Relaxed point defects in GaTaO4 (P2/c)

Each is one defect in a periodic cell, named by the atoms that it adds and removes. Nearby atoms may have rearranged, and its site needn't be the most stable one. Unless it was free, the lattice is the bulk crystal's, which may come from another functional.

One interstitial Ag atom (AgGa16O64Ta16, charge +1), loosely relaxed in r2SCAN:
97
Lattice="9.1891 -5.5747 -0.0015 -9.1891 -5.5747 0.0015 0.09 -5.5747 -9.9316" pbc="T T T"
O 3.602 -11.753 -9.588
O -0.969 -11.726 -9.578
O -0.972 -6.159 -9.55
O -1.126 -14.543 -9.514
O -5.552 -11.758 -9.521
O -5.753 -8.953 -9.533
O 3.434 -8.961 -9.539
O -1.155 -8.95 -9.523
Ga 0.091 -15.796 -8.668
Ta -2.232 -12.871 -8.742
Ta 2.392 -12.888 -8.681
Ga -4.53 -10.218 -8.706
Ga 0.075 -10.226 -8.71
Ga 4.667 -10.221 -8.708
Ta -2.215 -7.307 -8.687
Ta 2.361 -7.326 -8.704
O 5.667 -11.785 -7.918
O 1.118 -11.748 -7.858
O -3.287 -8.976 -7.876
O 1.28 -8.944 -7.875
O 5.915 -8.924 -7.937
O 1.329 -14.535 -7.844
O -3.465 -11.741 -7.845
O 1.121 -6.173 -7.837
O -1.161 -13.247 -7.108
O -5.585 -10.499 -7.067
O -0.985 -10.501 -7.082
O 3.516 -10.527 -7.144
O -1.197 -7.713 -7.056
O 3.41 -7.718 -7.073
O -5.768 -7.71 -7.047
O -0.985 -4.928 -7.044
Ta -2.264 -9.364 -6.263
Ta 2.322 -9.34 -6.282
Ta 6.97 -9.231 -6.329
Ga 0.078 -12.019 -6.227
Ta -6.825 -9.345 -6.215
Ga -4.546 -6.469 -6.233
Ga 0.044 -6.465 -6.211
Ga 4.642 -6.463 -6.224
O 5.598 -10.421 -5.794
O 1.323 -13.269 -5.372
O -3.493 -10.51 -5.375
O 1.13 -10.504 -5.373
O -3.283 -7.716 -5.373
O 1.287 -7.71 -5.387
O 5.91 -7.695 -5.367
O 1.121 -4.926 -5.357
O -0.983 -11.756 -4.596
O -1.185 -9.069 -4.601
O -5.771 -8.957 -4.575
O 3.359 -8.891 -4.634
O 3.573 -6.172 -4.594
O -1.145 -3.351 -4.588
O -0.899 -6.328 -4.518
O -5.564 -6.125 -4.539
Ag -2.647 -5.055 -3.937
Ta 2.293 -7.3 -3.752
Ga -4.568 -10.254 -3.738
Ga 0.076 -10.263 -3.729
Ta -2.214 -7.593 -3.694
Ta -6.832 -7.353 -3.725
Ta 6.951 -7.285 -3.725
Ga 0.123 -4.625 -3.721
Ga 4.252 -10.075 -3.605
O 1.111 -11.767 -2.883
O -3.263 -9.117 -2.866
O 1.288 -8.98 -2.903
O 5.668 -6.188 -2.884
O 1.298 -3.376 -2.886
O 5.757 -8.86 -2.796
O 1.101 -6.148 -2.839
O -3.53 -6.547 -2.746
O -1.006 -10.545 -2.099
O -1.157 -7.783 -2.053
O -5.837 -7.738 -2.069
O 3.352 -7.726 -2.124
O -1.02 -4.879 -2.086
O 3.558 -4.94 -2.109
O -1.225 -2.136 -2.094
O -5.674 -4.96 -1.988
Ga 4.594 -6.478 -1.265
Ta -2.242 -9.413 -1.186
Ta 2.247 -9.29 -1.199
Ga -4.606 -6.517 -1.195
Ga 0.005 -6.442 -1.246
Ta 2.327 -3.785 -1.239
Ta -2.295 -3.727 -1.184
Ga 0.026 -0.896 -1.246
O 1.056 -10.505 -0.378
O -3.33 -7.767 -0.401
O 1.241 -7.703 -0.39
O 5.843 -7.711 -0.398
O 5.649 -4.958 -0.395
O -3.528 -4.949 -0.406
O 1.053 -4.916 -0.393
O 1.246 -2.135 -0.405

One interstitial Ag atom (AgGa16O64Ta16, charge +3, atomic moments summing to 1.9 μB), loosely relaxed in r2SCAN:
97
Lattice="9.1891 -5.5747 -0.0015 -9.1891 -5.5747 0.0015 0.09 -5.5747 -9.9316" pbc="T T T"
O -1.112 -14.53 -9.553
O -5.508 -11.72 -9.561
O -0.941 -11.737 -9.552
O 3.643 -11.731 -9.571
O -0.9 -6.161 -9.561
O 3.485 -8.963 -9.494
O -5.668 -8.934 -9.494
O -1.096 -8.932 -9.506
Ta 2.399 -7.259 -8.755
Ga 0.098 -15.787 -8.726
Ta -2.179 -12.918 -8.71
Ga -4.428 -10.235 -8.698
Ga 0.071 -10.236 -8.701
Ga 4.75 -10.218 -8.678
Ta -2.165 -7.284 -8.707
Ta 2.42 -12.827 -8.636
O 1.356 -14.524 -7.905
O 5.724 -11.76 -7.875
O -3.246 -8.95 -7.884
O 1.293 -8.915 -7.921
O 5.957 -8.948 -7.858
O -3.411 -11.749 -7.848
O 1.173 -11.689 -7.8
O 1.188 -6.137 -7.839
O -1.117 -13.272 -7.075
O -5.533 -10.53 -7.092
O 3.615 -10.508 -7.064
O -1.166 -7.693 -7.058
O 3.442 -7.711 -7.08
O -0.926 -4.915 -7.09
O -0.93 -10.486 -7.039
O -5.761 -7.721 -7.043
Ta 2.361 -9.248 -6.398
Ta -6.835 -9.415 -6.304
Ta -2.247 -9.339 -6.274
Ga 0.103 -12.033 -6.202
Ta 7.051 -9.296 -6.247
Ga -4.512 -6.486 -6.235
Ga 0.066 -6.452 -6.23
Ga 4.731 -6.473 -6.223
O 5.836 -10.602 -5.558
O 1.323 -13.329 -5.392
O -3.435 -10.522 -5.377
O -3.306 -7.732 -5.366
O 1.322 -7.694 -5.39
O 1.192 -10.441 -5.301
O 5.935 -7.735 -5.347
O 1.144 -4.942 -5.349
O -0.95 -11.743 -4.605
O -5.746 -9.063 -4.624
O 3.341 -9 -4.598
O -1.193 -8.934 -4.625
O -0.99 -6.185 -4.589
O 3.641 -6.206 -4.601
O -1.17 -3.405 -4.557
O -5.639 -6.256 -4.543
Ta -2.204 -7.39 -3.76
Ta 2.353 -7.274 -3.762
Ga 2.396 -10.484 -3.73
Ga -4.476 -10.271 -3.737
Ga -0.173 -10.191 -3.744
Ag 4.941 -10.245 -3.748
Ta -6.841 -7.708 -3.723
Ta 7 -7.32 -3.709
Ga 0.019 -4.701 -3.735
O 1.196 -11.81 -2.981
O 1.316 -9.08 -2.931
O -3.272 -9.002 -2.896
O 1.086 -6.216 -2.872
O 5.734 -6.17 -2.874
O 5.986 -8.818 -2.778
O -3.417 -6.288 -2.772
O 1.292 -3.496 -2.845
O -0.999 -10.533 -2.086
O -5.769 -7.767 -2.084
O -1.161 -7.755 -2.113
O 3.379 -7.719 -2.114
O 3.591 -4.952 -2.118
O -5.696 -4.928 -2.077
O -1.014 -4.938 -2.096
O -1.112 -2.125 -2.094
Ga 0.005 -6.456 -1.251
Ga 4.663 -6.473 -1.254
Ga 0.087 -0.867 -1.266
Ta -2.266 -9.348 -1.238
Ga -4.558 -6.488 -1.228
Ta -2.195 -3.759 -1.18
Ta 2.397 -3.841 -1.153
Ta 2.348 -9.211 -1.081
O 1.119 -10.501 -0.415
O -3.307 -7.729 -0.408
O 1.28 -7.693 -0.38
O 5.902 -7.697 -0.403
O 1.085 -4.95 -0.375
O -3.507 -4.917 -0.422
O 5.685 -4.93 -0.392
O 1.327 -2.133 -0.439

One interstitial Ag atom (AgGa16O64Ta16, charge -1), loosely relaxed in r2SCAN:
97
Lattice="9.1891 -5.5747 -0.0015 -9.1891 -5.5747 0.0015 0.09 -5.5747 -9.9316" pbc="T T T"
O -0.866 -6.213 -9.685
O -1.102 -14.575 -9.565
O -5.7 -8.957 -9.597
O -5.525 -11.783 -9.528
O -0.963 -11.804 -9.452
O 3.61 -11.771 -9.533
O -1.144 -8.953 -9.472
O 3.486 -9.007 -9.535
Ga 0.145 -15.849 -8.774
Ga -4.5 -10.165 -8.711
Ga 0.079 -10.246 -8.666
Ta 2.398 -7.377 -8.727
Ta -2.219 -13.025 -8.646
Ta 2.415 -12.981 -8.641
Ga 4.732 -10.234 -8.634
Ta -2.12 -7.205 -8.642
O 1.36 -14.632 -7.89
O 5.608 -11.868 -7.861
O -3.418 -11.751 -7.879
O 1.334 -9.005 -7.882
O 1.167 -11.782 -7.841
O -3.235 -8.964 -7.847
O 6.019 -9.019 -7.769
O 1.167 -6.2 -7.84
O -1.278 -5.29 -7.44
O -5.601 -10.47 -7.107
O 3.43 -7.786 -7.12
O -1.041 -13.408 -7.048
O -0.963 -10.571 -7.034
O 3.647 -10.544 -7.04
O -5.808 -7.796 -7.004
O -1.131 -7.793 -7.047
Ga 4.599 -6.372 -6.424
Ga 0.02 -6.466 -6.272
Ga 0.132 -12.074 -6.226
Ta -2.204 -9.367 -6.246
Ta 2.386 -9.389 -6.234
Ga -4.525 -6.527 -6.207
Ta -6.994 -9.512 -6.095
Ta 7.286 -9.469 -6.148
O 0.232 -4.514 -5.801
O 1.204 -7.814 -5.462
O 1.147 -10.555 -5.389
O 5.852 -10.512 -5.367
O 6.219 -7.794 -5.356
O -3.25 -7.713 -5.358
O 1.338 -13.342 -5.341
O -3.446 -10.457 -5.338
O 2.107 -5.506 -4.887
O -0.895 -11.762 -4.581
O 3.348 -9.079 -4.574
O -1.185 -8.994 -4.566
O -5.741 -8.949 -4.588
O -5.524 -6.201 -4.571
O -0.914 -6.26 -4.518
O -1.21 -3.455 -4.322
Ag 4.456 -7.075 -4.209
Ga 0.088 -10.222 -3.769
Ta 2.045 -7.226 -3.82
Ga 4.723 -10.256 -3.744
Ga -4.517 -10.135 -3.721
Ta -6.76 -7.368 -3.726
Ta -2.233 -7.381 -3.714
Ta 7.137 -7.356 -3.678
Ga 0.041 -4.688 -3.635
O 1.163 -11.758 -2.918
O -3.288 -8.973 -2.855
O 1.231 -8.914 -2.925
O -3.475 -6.209 -2.865
O 1.338 -3.434 -2.889
O 5.85 -8.943 -2.816
O 5.885 -6.201 -2.702
O 1.024 -6.118 -2.684
O -0.965 -10.51 -2.131
O -5.766 -7.735 -2.077
O -1.223 -7.748 -2.052
O 3.312 -7.646 -2.132
O -5.593 -4.917 -2.106
O 3.635 -4.935 -2.092
O -1.076 -4.959 -1.995
O -1.082 -2.204 -2.039
Ta 2.359 -9.277 -1.314
Ga 0.131 -0.89 -1.298
Ta -2.229 -9.41 -1.241
Ga -4.54 -6.458 -1.222
Ga 4.622 -6.474 -1.182
Ta 2.332 -3.835 -1.224
Ta -2.268 -3.737 -1.175
Ga -0.034 -6.501 -1.127
O 1.149 -10.505 -0.459
O -3.311 -7.748 -0.366
O 1.252 -7.742 -0.367
O -3.523 -4.93 -0.384
O 1.056 -4.918 -0.354
O 1.317 -2.174 -0.442
O 5.908 -7.678 -0.343
O 5.702 -4.938 -0.323

One interstitial Ag atom (AgGa16O64Ta16, atomic moments summing to 0.9 μB), loosely relaxed in r2SCAN:
97
Lattice="9.1891 -5.5747 -0.0015 -9.1891 -5.5747 0.0015 0.09 -5.5747 -9.9316" pbc="T T T"
O -0.972 -11.718 -9.577
O 3.598 -11.748 -9.598
O -1.127 -14.532 -9.524
O -5.54 -11.76 -9.505
O 3.44 -8.965 -9.535
O -5.744 -8.945 -9.536
O -1.134 -8.924 -9.504
O -0.963 -6.142 -9.547
Ga 0.092 -15.777 -8.677
Ta -2.225 -12.878 -8.734
Ta 2.39 -12.881 -8.684
Ga -4.518 -10.213 -8.707
Ga 0.073 -10.226 -8.713
Ga 4.679 -10.216 -8.703
Ta -2.195 -7.297 -8.687
Ta 2.358 -7.318 -8.702
O 1.336 -14.53 -7.856
O 5.652 -11.801 -7.948
O 1.126 -11.737 -7.851
O -3.278 -8.977 -7.872
O 1.271 -8.932 -7.897
O 5.919 -8.921 -7.922
O -3.458 -11.743 -7.841
O 1.127 -6.165 -7.839
O -1.149 -13.248 -7.111
O -5.577 -10.503 -7.069
O -0.983 -10.5 -7.083
O 3.534 -10.514 -7.136
O -5.769 -7.719 -7.058
O 3.408 -7.713 -7.076
O -0.958 -4.908 -7.064
O -1.201 -7.705 -7.039
Ta -2.26 -9.367 -6.256
Ta 2.306 -9.337 -6.295
Ta 6.974 -9.246 -6.3
Ga 0.078 -12.028 -6.22
Ta -6.828 -9.353 -6.221
Ga -4.545 -6.489 -6.245
Ga 4.655 -6.476 -6.221
Ga 0.026 -6.442 -6.214
O 5.72 -10.536 -5.852
O 1.294 -13.308 -5.382
O -3.488 -10.52 -5.378
O 1.118 -10.501 -5.383
O -3.297 -7.739 -5.377
O 1.251 -7.694 -5.398
O 1.127 -4.941 -5.358
O 5.919 -7.706 -5.349
O 3.307 -8.885 -4.667
O -0.973 -11.749 -4.597
O -5.778 -8.99 -4.583
O -1.185 -9.047 -4.599
O -5.636 -6.215 -4.612
O 3.581 -6.184 -4.596
O -1.137 -3.359 -4.577
O -0.946 -6.267 -4.528
Ta 2.288 -7.309 -3.773
Ag -2.747 -4.971 -3.823
Ga -4.563 -10.257 -3.742
Ga 0.069 -10.257 -3.738
Ta -2.231 -7.547 -3.711
Ta -6.862 -7.395 -3.72
Ta 6.964 -7.281 -3.688
Ga 0.098 -4.643 -3.728
Ga 4.122 -10.172 -3.649
O 1.116 -11.761 -2.899
O -3.258 -9.121 -2.879
O 1.288 -8.981 -2.91
O 1.089 -6.169 -2.851
O 5.683 -6.153 -2.877
O 1.293 -3.412 -2.884
O 5.869 -8.718 -2.71
O -3.533 -6.614 -2.71
O -0.997 -10.529 -2.1
O -5.838 -7.757 -2.071
O -1.157 -7.779 -2.066
O 3.361 -7.732 -2.135
O -1.007 -4.881 -2.075
O 3.556 -4.95 -2.112
O -1.151 -2.105 -2.074
O -5.735 -5.007 -1.95
Ga 4.604 -6.483 -1.266
Ga -0.002 -6.445 -1.25
Ta -2.247 -9.398 -1.206
Ta 2.257 -9.281 -1.206
Ga -4.613 -6.521 -1.182
Ta 2.336 -3.793 -1.23
Ta -2.274 -3.707 -1.179
Ga 0.056 -0.87 -1.24
O 1.054 -10.493 -0.373
O -3.334 -7.768 -0.388
O 1.233 -7.694 -0.383
O 5.852 -7.691 -0.375
O -3.527 -4.934 -0.411
O 1.056 -4.92 -0.394
O 5.65 -4.944 -0.399
O 1.267 -2.13 -0.413

One interstitial Ag atom (AgGa16O64Ta16, charge +2, atomic moments summing to 0.9 μB), loosely relaxed in r2SCAN:
97
Lattice="9.1891 -5.5747 -0.0015 -9.1891 -5.5747 0.0015 0.09 -5.5747 -9.9316" pbc="T T T"
O -1.125 -14.525 -9.561
O -5.496 -11.73 -9.552
O 3.63 -11.735 -9.581
O -0.902 -6.152 -9.559
O -0.945 -11.733 -9.545
O 3.477 -8.967 -9.498
O -5.665 -8.938 -9.489
O -1.089 -8.921 -9.487
Ga 0.09 -15.782 -8.729
Ta -2.193 -12.919 -8.719
Ta 2.407 -12.833 -8.653
Ga -4.423 -10.238 -8.685
Ga 0.072 -10.236 -8.694
Ga 4.738 -10.229 -8.684
Ta -2.153 -7.281 -8.688
Ta 2.41 -7.263 -8.749
O 1.348 -14.531 -7.912
O 5.687 -11.797 -7.917
O -3.233 -8.964 -7.867
O 1.293 -8.916 -7.915
O 5.945 -8.949 -7.875
O -3.412 -11.754 -7.834
O 1.165 -11.701 -7.799
O 1.193 -6.143 -7.834
O -1.132 -13.277 -7.087
O -5.537 -10.537 -7.086
O 3.594 -10.518 -7.081
O -5.78 -7.741 -7.051
O 3.446 -7.714 -7.075
O -0.922 -4.912 -7.099
O -0.92 -10.49 -7.026
O -1.162 -7.697 -7.033
Ta 2.359 -9.255 -6.389
Ta -6.852 -9.425 -6.306
Ta -2.236 -9.345 -6.251
Ta 7.024 -9.319 -6.254
Ga 0.092 -12.052 -6.204
Ga -4.536 -6.516 -6.237
Ga 0.065 -6.451 -6.224
Ga 4.728 -6.478 -6.21
O 5.841 -10.667 -5.709
O 1.274 -13.376 -5.397
O -3.439 -10.528 -5.371
O -3.31 -7.754 -5.365
O 1.316 -7.698 -5.385
O 1.222 -10.451 -5.289
O 5.935 -7.74 -5.332
O 1.133 -4.959 -5.344
O -0.943 -11.747 -4.595
O -5.767 -9.084 -4.63
O 3.369 -8.983 -4.617
O -1.188 -8.946 -4.603
O -5.685 -6.333 -4.588
O -1.001 -6.184 -4.589
O 3.64 -6.216 -4.591
O -1.217 -3.426 -4.531
Ga -0.113 -10.2 -3.751
Ag 5.116 -10.104 -3.846
Ta -2.226 -7.376 -3.755
Ta 2.348 -7.286 -3.755
Ga 2.533 -10.494 -3.724
Ga -4.487 -10.265 -3.736
Ta -6.848 -7.69 -3.743
Ta 7.007 -7.317 -3.675
Ga 0.009 -4.701 -3.727
O 1.215 -11.789 -2.989
O 1.361 -9.091 -2.946
O -3.291 -8.982 -2.896
O 1.077 -6.226 -2.871
O 5.748 -6.127 -2.868
O -3.432 -6.243 -2.823
O 1.282 -3.507 -2.845
O 5.96 -8.692 -2.643
O -0.982 -10.51 -2.092
O -5.778 -7.775 -2.094
O -1.17 -7.744 -2.112
O 3.378 -7.712 -2.104
O 3.583 -4.954 -2.118
O -1.024 -4.93 -2.088
O -1.071 -2.103 -2.085
O -5.728 -4.96 -2.026
Ta -2.266 -9.342 -1.251
Ga -4.563 -6.454 -1.269
Ga 4.671 -6.474 -1.254
Ga 0.107 -0.848 -1.263
Ga 0.001 -6.452 -1.245
Ta 2.389 -3.832 -1.167
Ta -2.2 -3.744 -1.162
Ta 2.37 -9.234 -1.089
O 1.11 -10.491 -0.399
O -3.314 -7.709 -0.427
O 1.271 -7.695 -0.379
O 5.906 -7.677 -0.362
O -3.5 -4.914 -0.407
O 1.082 -4.946 -0.372
O 5.677 -4.915 -0.401
O 1.332 -2.124 -0.435
